Relaxed structures: Fm-3m CaF2(111) on I41/amd TbPO4(100)

6 cells of CaF2(111) on 2 of TbPO4(100), with [1-21] along [010]; the film is strained by +4.9% and +3.5% in the plane and −3.9% along its normal. The learned potential PET-MAD placed the film on the substrate, for up to three pairs of terminations. DFT then relaxed up to 6 Å on each side of the interface, with the rest of the substrate held and the rest of the film rigid, and the same atoms of each slab alone.

The interface (36 Ca, 72 F, 96 O, 24 P and 24 Tb atoms), relaxed in r2SCAN+rVV10:
252
Lattice="0 6.8821 0 -12.0798 0 0 0 0 51.2" pbc="T T F"
O -6.562 0 6.872
O -0.522 0 6.872
O -7.031 3.44 6.872
O -0.991 3.44 6.872
P -7.572 0 7.992
P -1.532 0 7.992
O -8.578 1.188 7.981
O -2.538 1.188 7.981
O -11.053 2.253 7.981
O -5.013 2.253 7.981
P -12.059 3.441 7.991
P -6.02 3.441 7.991
O -11.055 4.63 7.978
O -5.015 4.63 7.978
O -8.577 5.694 7.979
O -2.537 5.694 7.979
Tb -10.669 0 8.11
Tb -4.629 0 8.11
Tb -8.964 3.442 8.112
Tb -2.924 3.442 8.112
O -6.915 3.442 9.279
O -0.875 3.442 9.279
O -6.676 6.881 9.279
O -0.636 6.881 9.279
O -9.593 3.443 10.291
O -3.553 3.443 10.291
O -10.039 6.881 10.292
O -3.999 6.881 10.292
P -9.066 0 11.489
Tb -6.057 0.001 11.491
P -3.026 0 11.489
Tb -0.017 0.001 11.491
O -8.111 1.207 11.492
O -2.071 1.207 11.492
O -11.52 2.235 11.492
O -5.48 2.235 11.492
P -10.565 3.442 11.491
Tb -7.534 3.442 11.49
P -4.525 3.442 11.491
Tb -1.494 3.442 11.49
O -11.521 4.648 11.495
O -5.481 4.648 11.495
O -8.109 5.676 11.494
O -2.07 5.676 11.494
O -10.015 0 12.698
O -3.975 0 12.698
O -9.614 3.441 12.698
O -3.574 3.441 12.698
O -6.594 0 13.73
O -0.555 0 13.73
O -6.995 3.441 13.73
O -0.955 3.441 13.73
Tb -10.57 0 14.935
P -7.55 0 14.935
Tb -4.53 0 14.935
P -1.51 0 14.935
O -8.505 1.205 14.935
O -2.465 1.205 14.935
O -11.124 2.236 14.935
O -5.085 2.236 14.935
Tb -9.06 3.441 14.935
P -6.04 3.441 14.935
Tb -3.02 3.441 14.935
P 0 3.441 14.935
O -11.124 4.646 14.935
O -5.085 4.646 14.935
O -8.505 5.677 14.935
O -2.465 5.677 14.935
O -6.594 0 16.14
O -0.555 0 16.14
O -6.995 3.441 16.14
O -0.955 3.441 16.14
O -10.015 0 17.171
O -3.975 0 17.171
O -9.614 3.441 17.171
O -3.574 3.441 17.171
P -9.06 0 18.376
Tb -6.04 0 18.376
P -3.02 0 18.376
Tb 0 0 18.376
O -8.104 1.205 18.376
O -2.064 1.205 18.376
O -11.525 2.236 18.376
O -5.485 2.236 18.376
P -10.57 3.441 18.376
Tb -7.55 3.441 18.376
P -4.53 3.441 18.376
Tb -1.51 3.441 18.376
O -11.525 4.646 18.376
O -5.485 4.646 18.376
O -8.104 5.677 18.376
O -2.064 5.677 18.376
O -10.015 0 19.581
O -3.975 0 19.581
O -9.614 3.441 19.581
O -3.574 3.441 19.581
O -6.594 0 20.612
O -0.555 0 20.612
O -6.995 3.441 20.612
O -0.955 3.441 20.612
Tb -10.557 -0.001 21.829
Tb -4.531 0.001 21.826
P -1.507 0.006 21.819
O -8.508 1.203 21.823
O -2.466 1.211 21.822
O -11.121 2.238 21.825
O -5.082 2.234 21.819
Tb -9.062 3.441 21.82
P -6.043 3.438 21.822
Tb -3.026 3.445 21.822
P 0 3.445 21.817
O -11.12 4.65 21.817
O -5.087 4.646 21.827
O -8.503 5.673 21.818
O -2.467 5.683 21.83
P -7.546 6.88 21.827
O -0.536 0.014 23.014
O -7.001 3.425 23.028
O -0.968 3.455 23.012
O -6.6 6.88 23.042
O -3.966 0.036 24.066
O -3.626 3.438 24.085
O -9.621 3.462 24.068
O -9.932 6.831 24.099
Tb -12.045 0.007 25.232
O -11.574 2.231 25.168
Tb -1.55 3.451 25.227
O -5.559 4.654 25.247
O -2.009 5.679 25.171
Tb -5.971 0.008 25.307
O -2.048 1.216 25.283
P -10.601 3.42 25.271
Tb -7.612 3.43 25.26
P -4.567 3.476 25.306
O -11.531 4.65 25.281
P -2.984 6.871 25.26
O -8.081 1.192 25.367
O -5.508 2.248 25.373
P -9.052 6.873 25.367
O -8.074 5.676 25.489
O -10.044 0.036 26.535
O -9.703 3.342 26.504
O -3.668 3.527 26.545
O -3.86 6.767 26.502
F -0.931 3.472 27.297
F -0.637 0 27.359
F -7.13 3.438 27.421
F -6.284 0.167 27.475
Ca -9.077 2.096 28.53
Ca -5.005 2.237 28.532
Ca -3.056 5.308 28.468
Ca -7.301 5.404 28.599
Ca -10.975 5.859 28.603
Ca -1.311 1.82 28.661
F -8.945 6.815 29.018
F -3.228 0.655 29.112
F -5.229 4.573 29.08
F -11.221 1.284 29.169
F -3.002 3.199 29.173
F -9.289 4.276 29.17
F -0.952 5.157 29.344
F -7.03 1.78 29.397
F -1.094 2.135 30.846
F -4.997 2.189 30.836
F -7.121 5.609 30.795
F -3.18 5.572 30.836
F -9.209 2.209 30.883
F -11.016 5.737 30.855
Ca -3.139 1.006 31.541
Ca -7.158 1.07 31.532
Ca -5.082 4.453 31.524
Ca -1.147 4.499 31.518
Ca -11.122 1.08 31.558
Ca -9.159 4.494 31.553
F -7.116 3.342 32.238
F -11.193 3.384 32.239
F -5.142 6.776 32.243
F -1.103 6.757 32.236
F -3.079 3.324 32.285
F -9.09 6.792 32.284
F -11.156 1.04 33.831
F -7.13 1.04 33.831
F -3.103 1.04 33.831
F -9.143 4.481 33.831
F -5.117 4.481 33.831
F -1.09 4.481 33.831
Ca -11.157 3.334 34.543
Ca -7.13 3.334 34.543
Ca -3.104 3.334 34.543
Ca -9.144 6.775 34.543
Ca -5.117 6.775 34.543
Ca -1.09 6.775 34.543
F -9.143 2.187 35.255
F -5.116 2.187 35.255
F -1.09 2.187 35.255
F -11.156 5.628 35.255
F -7.13 5.628 35.255
F -3.103 5.628 35.255
F -11.156 3.334 36.843
F -7.13 3.334 36.843
F -3.103 3.334 36.843
F -9.143 6.775 36.843
F -5.117 6.775 36.843
F -1.09 6.775 36.843
Ca -9.144 2.187 37.555
Ca -5.117 2.187 37.555
Ca -1.09 2.187 37.555
Ca -11.157 5.628 37.555
Ca -7.13 5.628 37.555
Ca -3.104 5.628 37.555
F -11.156 1.04 38.267
F -7.13 1.04 38.267
F -3.103 1.04 38.267
F -9.143 4.481 38.267
F -5.116 4.481 38.267
F -1.09 4.481 38.267
F -9.142 2.175 39.856
F -5.115 2.175 39.856
F -1.089 2.175 39.856
F -11.155 5.616 39.856
F -7.129 5.616 39.856
F -3.102 5.616 39.856
Ca -11.161 1.028 40.572
Ca -7.134 1.028 40.572
Ca -3.107 1.028 40.572
Ca -9.147 4.469 40.572
Ca -5.121 4.469 40.572
Ca -1.094 4.469 40.572
F -11.153 3.321 41.293
F -7.127 3.321 41.293
F -3.1 3.321 41.293
F -9.14 6.762 41.293
F -5.114 6.762 41.293
F -1.087 6.762 41.293
F -11.15 1.012 42.849
F -7.124 1.012 42.849
F -3.097 1.012 42.849
F -9.137 4.453 42.849
F -5.111 4.453 42.849
F -1.084 4.453 42.849
Ca -11.154 3.305 43.577
Ca -7.128 3.305 43.577
Ca -3.101 3.305 43.577
Ca -9.141 6.747 43.577
Ca -5.114 6.747 43.577
Ca -1.088 6.747 43.577
F -9.136 2.155 44.309
F -5.109 2.155 44.309
F -1.083 2.155 44.309
F -11.149 5.596 44.309
F -7.122 5.596 44.309
F -3.096 5.596 44.309

The strained slab of Fm-3m CaF2(111) alone (36 Ca and 72 F atoms), relaxed in r2SCAN+rVV10:
108
Lattice="0 6.8821 0 -12.0798 0 0 0 0 30.24" pbc="T T F"
F -11.149 3.377 6.86
F -7.122 3.374 6.861
F -3.099 3.378 6.863
F -9.138 6.822 6.861
F -5.109 6.822 6.859
F -1.083 6.821 6.859
Ca -9.141 2.221 7.591
Ca -5.115 2.221 7.591
Ca -1.087 2.222 7.594
Ca -11.153 5.663 7.593
Ca -7.128 5.663 7.596
Ca -3.099 5.665 7.592
F -11.154 1.078 8.323
F -7.127 1.075 8.323
F -3.096 1.077 8.322
F -9.133 4.521 8.322
F -5.114 4.524 8.321
F -1.084 4.519 8.321
F -9.142 2.21 9.875
F -5.116 2.211 9.876
F -1.087 2.211 9.879
F -11.152 5.649 9.877
F -7.127 5.651 9.881
F -3.1 5.651 9.877
Ca -11.155 1.061 10.598
Ca -7.131 1.061 10.599
Ca -3.103 1.062 10.599
Ca -9.141 4.499 10.598
Ca -5.115 4.503 10.597
Ca -1.089 4.502 10.598
F -11.154 3.354 11.313
F -7.131 3.355 11.313
F -3.102 3.356 11.312
F -9.141 6.799 11.313
F -5.114 6.798 11.312
F -1.087 6.797 11.311
F -11.157 1.052 12.903
F -7.13 1.052 12.903
F -3.103 1.052 12.903
F -9.143 4.493 12.903
F -5.117 4.493 12.903
F -1.09 4.493 12.903
Ca -11.157 3.346 13.615
Ca -7.131 3.346 13.615
Ca -3.104 3.346 13.615
Ca -9.144 6.787 13.615
Ca -5.117 6.787 13.615
Ca -1.091 6.787 13.615
F -9.143 2.199 14.327
F -5.117 2.199 14.327
F -1.09 2.199 14.327
F -11.157 5.64 14.327
F -7.13 5.64 14.327
F -3.103 5.64 14.327
F -11.157 3.346 15.915
F -7.13 3.346 15.915
F -3.103 3.346 15.915
F -9.143 6.787 15.915
F -5.117 6.787 15.915
F -1.09 6.787 15.915
Ca -9.144 2.199 16.627
Ca -5.117 2.199 16.627
Ca -1.091 2.199 16.627
Ca -11.157 5.64 16.627
Ca -7.131 5.64 16.627
Ca -3.104 5.64 16.627
F -11.157 1.052 17.339
F -7.13 1.052 17.339
F -3.103 1.052 17.339
F -9.143 4.493 17.339
F -5.117 4.493 17.339
F -1.09 4.493 17.339
F -9.142 2.187 18.928
F -5.116 2.187 18.928
F -1.089 2.187 18.928
F -11.155 5.628 18.928
F -7.129 5.628 18.928
F -3.102 5.628 18.928
Ca -11.161 1.04 19.644
Ca -7.134 1.04 19.644
Ca -3.108 1.04 19.644
Ca -9.148 4.481 19.644
Ca -5.121 4.481 19.644
Ca -1.094 4.481 19.644
F -11.154 3.333 20.365
F -7.127 3.333 20.365
F -3.1 3.333 20.365
F -9.14 6.774 20.365
F -5.114 6.774 20.365
F -1.087 6.774 20.365
F -11.151 1.024 21.921
F -7.124 1.024 21.921
F -3.097 1.024 21.921
F -9.137 4.465 21.921
F -5.111 4.465 21.921
F -1.084 4.465 21.921
Ca -11.154 3.318 22.649
Ca -7.128 3.318 22.649
Ca -3.101 3.318 22.649
Ca -9.141 6.759 22.649
Ca -5.114 6.759 22.649
Ca -1.088 6.759 22.649
F -9.136 2.167 23.381
F -5.109 2.167 23.381
F -1.083 2.167 23.381
F -11.149 5.608 23.381
F -7.123 5.608 23.381
F -3.096 5.608 23.381
